Relaxed structures: Pm-3m CsPbF3(100) on I4/mmm BaO2(001)

5 cells of CsPbF3(100) on 8 of BaO2(001), with [02-1] along [110]; the film is strained by −0.1% and −0.1% in the plane and +0.2% along its normal. The learned potential PET-MAD placed the film on the substrate, for up to three pairs of terminations. DFT then relaxed up to 6 Å on each side of the interface, with the rest of the substrate held and the rest of the film rigid, and the same atoms of each slab alone.

The interface (48 Ba, 20 Cs, 60 F, 96 O and 20 Pb atoms), relaxed in r2SCAN+rVV10:
244
Lattice="7.5807 7.5807 0 -7.5807 7.5807 0 0 0 51.2" pbc="T T F"
O -0.004 3.781 6.897
O -3.794 7.572 6.897
O -0.004 7.572 6.897
O 3.787 7.572 6.897
O -3.794 11.362 6.897
O -0.004 11.362 6.897
O 3.787 11.362 6.897
O -0.004 15.152 6.897
Ba -1.901 5.672 7.656
Ba 1.89 5.672 7.656
Ba -5.691 9.462 7.656
Ba -1.901 9.462 7.656
Ba 1.89 9.462 7.656
Ba 5.68 9.462 7.656
Ba -1.9 13.252 7.656
Ba 1.89 13.252 7.656
O -0.006 3.783 8.391
O 3.784 3.783 8.391
O -3.797 7.573 8.391
O -0.006 7.573 8.391
O 3.784 7.573 8.391
O 7.574 7.573 8.391
O -0.006 11.364 8.391
O 3.784 11.364 8.391
O -1.898 1.897 10.294
O 1.892 1.897 10.294
O -5.688 5.687 10.294
O -1.898 5.687 10.294
O 1.892 5.687 10.294
O 5.683 5.687 10.294
O -1.898 9.477 10.294
O 1.892 9.477 10.294
Ba -0.003 3.784 11.036
Ba -3.794 7.574 11.036
Ba -0.003 7.574 11.036
Ba 3.787 7.574 11.036
Ba -3.794 11.365 11.036
Ba -0.003 11.365 11.036
Ba 3.787 11.365 11.036
Ba -0.003 15.155 11.036
O -1.895 1.895 11.773
O 1.895 1.895 11.773
O -5.685 5.686 11.773
O -1.895 5.686 11.773
O 1.895 5.686 11.773
O 5.686 5.686 11.773
O -1.895 9.476 11.773
O 1.895 9.476 11.773
O 0 0 13.689
O -3.79 3.79 13.689
O 0 3.79 13.689
O 3.79 3.79 13.689
O -3.79 7.581 13.689
O 0 7.581 13.689
O 3.79 7.581 13.689
O 0 11.371 13.689
Ba -1.895 1.895 14.434
Ba 1.895 1.895 14.434
Ba -5.685 5.686 14.434
Ba -1.895 5.686 14.434
Ba 1.895 5.686 14.434
Ba 5.686 5.686 14.434
Ba -1.895 9.476 14.434
Ba 1.895 9.476 14.434
O 0 0 15.179
O -3.79 3.79 15.179
O 0 3.79 15.179
O 3.79 3.79 15.179
O -3.79 7.581 15.179
O 0 7.581 15.179
O 3.79 7.581 15.179
O 0 11.371 15.179
O -1.895 1.895 17.096
O 1.895 1.895 17.096
O -5.686 5.685 17.096
O -1.895 5.686 17.096
O 1.895 5.686 17.096
O 5.686 5.686 17.096
O -1.895 9.476 17.096
O 1.895 9.476 17.096
Ba 0 0 17.841
Ba -3.79 3.79 17.841
Ba 0 3.79 17.841
Ba 3.79 3.79 17.841
Ba -3.79 7.581 17.841
Ba 0 7.581 17.841
Ba 3.79 7.581 17.841
Ba 0 11.371 17.841
O -1.895 1.895 18.586
O 1.895 1.895 18.586
O -5.685 5.686 18.586
O -1.895 5.686 18.586
O 1.895 5.686 18.586
O 5.686 5.686 18.586
O -1.895 9.476 18.586
O 1.895 9.476 18.586
O 0 0 20.502
O -3.79 3.79 20.502
O 0 3.79 20.502
O 3.79 3.79 20.502
O -3.79 7.581 20.502
O 0 7.581 20.502
O 3.79 7.581 20.502
O 0 11.371 20.502
Ba 1.895 1.898 21.195
Ba -1.889 5.688 21.25
Ba 5.655 9.462 21.247
Ba 1.911 13.234 21.24
Ba 1.887 5.717 21.255
Ba 5.675 5.675 21.262
Ba -1.864 9.498 21.253
Ba 1.899 9.475 21.308
O -3.764 3.795 21.989
O -0.011 3.777 21.973
O 3.765 3.791 21.98
O -3.775 7.598 21.968
O -0.02 7.588 21.989
O 3.796 7.566 21.99
O 0.008 11.395 21.99
O 0.005 15.141 21.97
O -5.723 9.436 23.819
O -5.584 5.689 23.926
O 1.834 5.705 23.932
O 5.687 9.415 23.948
O -1.894 9.58 23.942
O -1.875 5.704 23.956
O 1.913 9.495 23.973
O -1.909 13.236 23.972
Ba -0.017 3.757 24.514
Ba -3.757 7.636 24.475
Ba 0.034 15.114 24.486
Ba 3.705 3.792 24.605
Ba -3.704 3.766 24.818
Ba 3.763 7.517 24.825
Ba -0.057 7.66 24.814
Ba 0.071 11.452 24.806
O -5.718 9.435 25.307
O -1.778 1.79 25.429
O 1.773 5.631 25.412
O -1.891 5.716 25.447
O -5.552 5.802 25.408
O -1.972 9.588 25.427
O 1.923 9.496 25.452
O -1.894 13.246 25.463
F -3.241 3.73 27.548
F 3.731 7.251 27.528
F -0.37 7.903 27.52
F 0.378 11.958 27.516
F 2.527 3.077 27.803
Cs 0.63 5.195 28.004
Cs -4.064 6.416 27.961
Cs 6.41 8.125 27.995
Cs -2.276 10.986 28.006
Cs 2.028 9.548 28.182
F -6.413 7.226 29.795
Pb -5.489 9.65 29.9
F -0.162 2.929 29.97
Pb -2.545 3.47 29.958
Pb 3.57 6.474 29.98
Pb -0.954 7.994 29.977
Pb 0.533 12.542 29.951
F -1.86 5.698 30.124
F -3.214 8.819 30.052
F -1.698 13.407 30.152
F 1.325 7.277 30.328
F 4.34 8.656 30.329
F -0.276 10.237 30.303
F 2.875 11.949 30.306
F 2.802 4.179 30.507
F -2.485 3.494 32.319
Cs 0.547 5.007 32.318
Cs -4.002 6.523 32.318
F 3.58 6.526 32.319
F -0.969 8.042 32.319
Cs 6.611 8.039 32.318
F -5.517 9.558 32.319
Cs 2.063 9.555 32.318
Cs -2.486 11.071 32.318
F 0.548 12.591 32.319
F -0.181 2.725 34.729
Pb -2.47 3.485 34.724
F 2.786 4.26 34.719
F -1.763 5.776 34.719
Pb 3.594 6.518 34.724
F -6.311 7.293 34.719
F 1.335 7.274 34.729
Pb -0.954 8.034 34.724
F -3.214 8.79 34.729
F 4.302 8.809 34.719
Pb -5.503 9.55 34.724
F -0.247 10.325 34.719
F 2.851 11.822 34.729
Pb 0.562 12.582 34.724
F -1.697 13.338 34.729
F -2.485 3.494 37.131
Cs 0.547 5.007 37.131
Cs -4.002 6.523 37.131
F 3.58 6.526 37.131
F -0.969 8.042 37.131
Cs 6.611 8.039 37.131
F -5.517 9.558 37.131
Cs 2.063 9.555 37.131
Cs -2.486 11.071 37.131
F 0.548 12.591 37.131
F -0.181 2.725 39.541
Pb -2.47 3.485 39.537
F 2.786 4.26 39.531
F -1.763 5.776 39.531
Pb 3.594 6.518 39.537
F -6.311 7.293 39.531
F 1.335 7.274 39.541
Pb -0.954 8.034 39.537
F -3.214 8.79 39.541
F 4.302 8.809 39.531
Pb -5.503 9.55 39.537
F -0.247 10.325 39.531
F 2.851 11.822 39.541
Pb 0.562 12.582 39.537
F -1.697 13.338 39.541
Cs 0.542 5.008 41.885
Cs -4.007 6.524 41.885
Cs 6.606 8.04 41.885
Cs 2.058 9.556 41.885
Cs -2.491 11.072 41.885
F -2.485 3.492 42.029
F 3.58 6.525 42.029
F -0.969 8.041 42.029
F -5.517 9.557 42.029
F 0.548 12.589 42.029
F -0.202 2.731 43.826
F 2.803 4.257 43.823
F -1.746 5.774 43.823
F -6.294 7.29 43.823
F 1.314 7.279 43.826
F -3.235 8.795 43.826
F 4.319 8.806 43.823
F -0.23 10.322 43.823
F 2.83 11.828 43.826
F -1.718 13.344 43.826
Pb -2.496 3.493 44.237
Pb 3.568 6.525 44.237
Pb -0.98 8.041 44.237
Pb -5.528 9.558 44.237
Pb 0.536 12.59 44.237

The strained slab of Pm-3m CsPbF3(100) alone (20 Cs, 60 F and 20 Pb atoms), relaxed in r2SCAN+rVV10:
100
Lattice="7.5807 7.5807 0 -7.5807 7.5807 0 0 0 30.24" pbc="T T F"
F -1.833 3.205 6.808
F 3.401 6.366 6.788
Cs -3.887 6.916 6.814
F -1.096 8.377 6.785
Cs 1.914 9.29 6.843
F -5.313 9.697 6.788
F -0.011 12.708 6.849
Cs 0.694 4.828 6.971
Cs 6.602 7.977 7.019
Cs -2.502 11.118 7.04
F 2.914 11.858 7.904
F -1.733 5.785 8.645
F 4.149 8.877 8.828
Pb -2.561 3.539 8.912
F -6.228 7.277 8.898
Pb 0.705 12.537 8.992
Pb 3.657 6.511 9.105
F 1.386 7.164 9.088
Pb -0.944 8.024 9.091
Pb -5.547 9.575 9.137
F -0.085 10.257 9.074
F 2.792 4.289 9.234
F -3.229 8.801 9.223
F -0.306 2.69 9.256
F -1.518 13.251 9.27
F -2.476 3.499 11.555
Cs 0.555 5.012 11.555
Cs -3.993 6.529 11.555
F 3.588 6.532 11.555
F -0.96 8.048 11.555
Cs 6.62 8.045 11.555
F -5.508 9.564 11.555
Cs 2.071 9.561 11.555
Cs -2.477 11.077 11.555
F 0.556 12.596 11.555
F -0.172 2.731 13.965
Pb -2.462 3.491 13.961
F 2.794 4.266 13.955
F -1.754 5.782 13.955
Pb 3.603 6.523 13.961
F -6.302 7.298 13.955
F 1.344 7.279 13.965
Pb -0.946 8.039 13.961
F -3.205 8.796 13.965
F 4.31 8.814 13.955
Pb -5.494 9.556 13.961
F -0.238 10.33 13.955
F 2.86 11.828 13.965
Pb 0.571 12.588 13.961
F -1.689 13.344 13.965
F -2.476 3.499 16.368
Cs 0.555 5.012 16.367
Cs -3.993 6.529 16.367
F 3.588 6.532 16.368
F -0.96 8.048 16.368
Cs 6.62 8.045 16.367
F -5.508 9.564 16.368
Cs 2.071 9.561 16.367
Cs -2.477 11.077 16.367
F 0.556 12.596 16.368
F -0.172 2.731 18.778
Pb -2.462 3.491 18.773
F 2.794 4.266 18.768
F -1.754 5.782 18.768
Pb 3.603 6.523 18.773
F -6.302 7.298 18.768
F 1.344 7.279 18.778
Pb -0.946 8.039 18.773
F -3.205 8.796 18.778
F 4.31 8.814 18.768
Pb -5.494 9.556 18.773
F -0.238 10.33 18.768
F 2.86 11.828 18.778
Pb 0.571 12.588 18.773
F -1.689 13.344 18.778
Cs 0.55 5.013 21.121
Cs -3.998 6.529 21.121
Cs 6.615 8.046 21.121
Cs 2.066 9.562 21.121
Cs -2.482 11.078 21.121
F -2.476 3.498 21.266
F 3.589 6.53 21.266
F -0.96 8.046 21.266
F -5.508 9.562 21.266
F 0.556 12.595 21.266
F -0.194 2.736 23.063
F 2.811 4.263 23.06
F -1.737 5.779 23.06
F -6.285 7.295 23.06
F 1.323 7.285 23.063
F -3.226 8.801 23.063
F 4.327 8.811 23.06
F -0.221 10.328 23.06
F 2.839 11.833 23.063
F -1.71 13.349 23.063
Pb -2.487 3.499 23.474
Pb 3.577 6.531 23.474
Pb -0.971 8.047 23.474
Pb -5.52 9.563 23.474
Pb 0.545 12.595 23.474

The interface (48 Ba, 20 Cs, 60 F, 96 O and 20 Pb atoms), relaxed in r2SCAN+rVV10:
244
Lattice="7.5807 7.5807 0 -7.5807 7.5807 0 0 0 51.2" pbc="T T F"
O -0.004 3.781 6.685
O -3.794 7.572 6.685
O -0.004 7.572 6.685
O 3.787 7.572 6.685
O -3.794 11.362 6.685
O -0.004 11.362 6.685
O 3.787 11.362 6.685
O -0.004 15.152 6.685
Ba -1.901 5.672 7.444
Ba 1.89 5.672 7.444
Ba -5.691 9.462 7.444
Ba -1.901 9.462 7.444
Ba 1.89 9.462 7.444
Ba 5.68 9.462 7.444
Ba -1.9 13.252 7.444
Ba 1.89 13.252 7.444
O -0.006 3.783 8.179
O 3.784 3.783 8.179
O -3.797 7.573 8.179
O -0.006 7.573 8.179
O 3.784 7.573 8.179
O 7.574 7.573 8.179
O -0.006 11.364 8.179
O 3.784 11.364 8.179
O -1.898 1.897 10.082
O 1.892 1.897 10.082
O -5.688 5.687 10.082
O -1.898 5.687 10.082
O 1.892 5.687 10.082
O 5.683 5.687 10.082
O -1.898 9.477 10.082
O 1.892 9.477 10.082
Ba -0.003 3.784 10.824
Ba -3.794 7.574 10.824
Ba -0.003 7.574 10.824
Ba 3.787 7.574 10.824
Ba -3.794 11.365 10.824
Ba -0.003 11.365 10.824
Ba 3.787 11.365 10.824
Ba -0.003 15.155 10.824
O -1.895 1.895 11.561
O 1.895 1.895 11.561
O -5.685 5.686 11.561
O -1.895 5.686 11.561
O 1.895 5.686 11.561
O 5.686 5.686 11.561
O -1.895 9.476 11.561
O 1.895 9.476 11.561
O 0 0 13.477
O -3.79 3.79 13.477
O 0 3.79 13.477
O 3.79 3.79 13.477
O -3.79 7.581 13.477
O 0 7.581 13.477
O 3.79 7.581 13.477
O 0 11.371 13.477
Ba -1.895 1.895 14.222
Ba 1.895 1.895 14.222
Ba -5.685 5.686 14.222
Ba -1.895 5.686 14.222
Ba 1.895 5.686 14.222
Ba 5.686 5.686 14.222
Ba -1.895 9.476 14.222
Ba 1.895 9.476 14.222
O 0 0 14.967
O -3.79 3.79 14.967
O 0 3.79 14.967
O 3.79 3.79 14.967
O -3.79 7.581 14.967
O 0 7.581 14.967
O 3.79 7.581 14.967
O 0 11.371 14.967
O -1.895 1.895 16.884
O 1.895 1.895 16.884
O -5.686 5.685 16.884
O -1.895 5.686 16.884
O 1.895 5.686 16.884
O 5.686 5.686 16.884
O -1.895 9.476 16.884
O 1.895 9.476 16.884
Ba 0 0 17.629
Ba -3.79 3.79 17.629
Ba 0 3.79 17.629
Ba 3.79 3.79 17.629
Ba -3.79 7.581 17.629
Ba 0 7.581 17.629
Ba 3.79 7.581 17.629
Ba 0 11.371 17.629
O -1.895 1.895 18.374
O 1.895 1.895 18.374
O -5.685 5.686 18.374
O -1.895 5.686 18.374
O 1.895 5.686 18.374
O 5.686 5.686 18.374
O -1.895 9.476 18.374
O 1.895 9.476 18.374
O 0 0 20.29
O -3.79 3.79 20.29
O 0 3.79 20.29
O 3.79 3.79 20.29
O -3.79 7.581 20.29
O 0 7.581 20.29
O 3.79 7.581 20.29
O 0 11.371 20.29
Ba -5.679 5.686 21.045
Ba -1.91 5.692 21.029
Ba 1.902 5.7 21.029
Ba 5.685 5.693 21.045
Ba -5.671 9.469 21.03
Ba -1.903 9.475 21.045
Ba 1.896 9.469 21.045
Ba 5.679 9.461 21.03
O 0.001 3.791 21.759
O 3.792 3.803 21.768
O -7.568 7.58 21.768
O -3.791 7.58 21.775
O -0.012 7.583 21.767
O 3.79 7.582 21.775
O -0.001 11.371 21.772
O 3.789 11.359 21.768
O -5.657 5.673 23.717
O -1.925 5.683 23.68
O 1.893 5.719 23.68
O 5.697 5.719 23.717
O 1.881 9.447 23.718
O 5.69 9.448 23.684
O -5.654 9.48 23.684
O -1.93 9.489 23.718
Ba 0.003 3.793 24.301
Ba 3.757 3.839 24.388
Ba -0.049 7.548 24.385
Ba -7.535 7.617 24.391
Ba 3.826 11.326 24.387
Ba -0.002 11.371 24.443
Ba -3.793 7.577 24.581
Ba 3.786 7.584 24.581
O -1.835 1.889 25.173
O 1.906 1.955 25.173
O -1.902 5.627 25.169
O 1.837 5.697 25.169
O -1.887 9.51 25.206
O 1.859 9.489 25.206
O 1.885 13.228 25.205
O -1.859 13.262 25.205
F -3.822 7.557 27.456
F 3.765 7.566 27.452
Pb -4.601 5.229 27.75
Pb 6.078 6.784 27.747
Pb 1.434 8.329 27.745
Pb -3.056 9.876 27.744
Pb -0.039 3.761 27.8
F -2.308 4.438 28.25
F 0.647 6.043 28.245
F -0.828 9.122 28.225
F 2.178 10.552 28.24
F -2.263 12.147 28.216
F 0.762 13.557 28.229
F -0.716 1.496 28.259
F 2.24 3.074 28.256
F -0.038 3.771 29.985
F -4.515 5.541 29.962
F 5.769 6.858 29.963
F 1.734 8.243 29.958
F -3.127 9.578 29.96
Cs 2.974 5.317 30.074
Cs -1.585 6.773 30.075
Cs -6.054 8.331 30.078
Cs 4.538 9.787 30.083
Cs -0.046 11.34 30.145
F -0.831 1.499 32.421
F 2.267 2.996 32.431
Pb -0.022 3.756 32.427
F -2.281 4.512 32.431
Pb -4.571 5.272 32.427
F 0.685 6.047 32.421
Pb 6.042 6.788 32.427
F 3.783 7.545 32.431
F -3.863 7.563 32.421
Pb 1.494 8.304 32.427
F -0.765 9.061 32.431
Pb -3.054 9.821 32.427
F 2.202 10.595 32.421
F -2.347 12.112 32.421
F 0.751 13.609 32.431
F -0.037 3.764 34.833
F -4.585 5.281 34.833
Cs 2.995 5.277 34.833
Cs -1.554 6.794 34.833
F 6.028 6.797 34.833
Cs -6.102 8.31 34.833
F 1.48 8.313 34.833
F -3.069 9.829 34.833
Cs 4.511 9.826 34.833
Cs -0.038 11.342 34.833
F -0.831 1.499 37.234
F 2.267 2.996 37.243
Pb -0.022 3.756 37.239
F -2.281 4.512 37.243
Pb -4.571 5.272 37.239
F 0.685 6.047 37.234
Pb 6.042 6.788 37.239
F 3.783 7.545 37.243
F -3.863 7.563 37.234
Pb 1.494 8.304 37.239
F -0.765 9.061 37.243
Pb -3.054 9.821 37.239
F 2.202 10.595 37.234
F -2.347 12.112 37.234
F 0.751 13.609 37.243
F -0.037 3.764 39.646
F -4.585 5.281 39.646
Cs 2.995 5.277 39.646
Cs -1.554 6.794 39.646
F 6.028 6.797 39.646
Cs -6.102 8.31 39.646
F 1.48 8.313 39.646
F -3.069 9.829 39.646
Cs 4.511 9.826 39.646
Cs -0.038 11.342 39.646
Pb -0.003 3.767 42.182
Pb -4.551 5.283 42.182
Pb 6.062 6.799 42.182
Pb 1.513 8.315 42.182
Pb -3.035 9.832 42.182
F -0.877 1.539 42.288
F 2.292 2.966 42.306
F -2.256 4.482 42.306
F 0.639 6.088 42.288
F 3.808 7.514 42.306
F -3.91 7.604 42.288
F -0.74 9.03 42.306
F 2.155 10.636 42.288
F -2.393 12.152 42.288
F 0.776 13.579 42.306
Cs 3.012 5.278 44.328
Cs -1.537 6.794 44.328
Cs -6.085 8.31 44.328
Cs 4.528 9.826 44.328
Cs -0.021 11.342 44.328
F -0.062 3.784 44.48
F -4.611 5.3 44.48
F 6.002 6.816 44.48
F 1.454 8.333 44.48
F -3.095 9.849 44.48

The strained slab of Pm-3m CsPbF3(100) alone (20 Cs, 60 F and 20 Pb atoms), relaxed in r2SCAN+rVV10:
100
Lattice="7.5807 7.5807 0 -7.5807 7.5807 0 0 0 30.24" pbc="T T F"
Pb -0.051 3.761 6.744
Pb -4.599 5.276 6.743
Pb 6.013 6.793 6.742
Pb 1.467 8.308 6.742
Pb -3.085 9.823 6.741
F -2.328 12.102 7.147
F 0.723 13.613 7.15
F -0.813 1.491 7.161
F 2.238 2.997 7.15
F -2.308 4.515 7.156
F 0.707 6.04 7.154
F 3.756 7.546 7.156
F -3.842 7.555 7.16
F -0.794 9.062 7.151
F 2.22 10.587 7.152
F 6.027 6.781 8.949
F -3.069 9.829 8.949
F -0.036 3.757 8.952
F -4.591 5.269 8.952
F 1.473 8.306 8.951
Cs 2.996 5.268 9.089
Cs -1.551 6.794 9.09
Cs -6.108 8.308 9.091
Cs 4.501 9.827 9.09
Cs -0.046 11.342 9.085
F -0.833 1.491 11.441
Pb -0.024 3.748 11.446
Pb -4.573 5.264 11.446
F 0.683 6.039 11.441
Pb 6.04 6.78 11.446
F -3.865 7.555 11.441
Pb 1.492 8.296 11.446
Pb -3.057 9.813 11.446
F 2.2 10.587 11.441
F -2.349 12.104 11.441
F 2.265 2.988 11.45
F -2.284 4.504 11.45
F 3.781 7.537 11.45
F -0.767 9.053 11.45
F 0.749 13.601 11.45
F -0.039 3.756 13.853
F -4.587 5.273 13.853
Cs 2.993 5.269 13.853
Cs -1.556 6.786 13.853
F 6.026 6.789 13.853
Cs -6.104 8.302 13.853
F 1.478 8.305 13.853
F -3.071 9.821 13.853
Cs 4.509 9.818 13.853
Cs -0.04 11.334 13.853
F -0.833 1.491 16.253
F 2.265 2.988 16.263
Pb -0.024 3.748 16.259
F -2.284 4.504 16.263
Pb -4.573 5.264 16.259
F 0.683 6.039 16.253
Pb 6.04 6.78 16.259
F 3.781 7.537 16.263
F -3.865 7.555 16.253
Pb 1.492 8.296 16.259
F -0.767 9.053 16.263
Pb -3.057 9.813 16.259
F 2.2 10.587 16.253
F -2.349 12.104 16.253
F 0.749 13.601 16.263
F -0.039 3.756 18.665
F -4.587 5.273 18.665
Cs 2.993 5.269 18.665
Cs -1.556 6.786 18.665
F 6.026 6.789 18.665
Cs -6.104 8.302 18.665
F 1.478 8.305 18.665
F -3.071 9.821 18.665
Cs 4.509 9.818 18.665
Cs -0.04 11.334 18.665
Pb -0.005 3.759 21.202
Pb -4.553 5.275 21.202
Pb 6.06 6.791 21.202
Pb 1.511 8.307 21.202
Pb -3.037 9.824 21.202
F -0.879 1.531 21.308
F 2.29 2.958 21.325
F -2.258 4.474 21.325
F 0.637 6.08 21.308
F 3.806 7.506 21.325
F -3.912 7.596 21.308
F -0.742 9.023 21.325
F 2.153 10.628 21.308
F -2.395 12.144 21.308
F 0.774 13.571 21.325
Cs 3.01 5.27 23.347
Cs -1.539 6.786 23.347
Cs -6.087 8.302 23.347
Cs 4.526 9.818 23.347
Cs -0.023 11.334 23.347
F -0.064 3.776 23.499
F -4.613 5.292 23.499
F 6 6.809 23.499
F 1.452 8.325 23.499
F -3.097 9.841 23.499
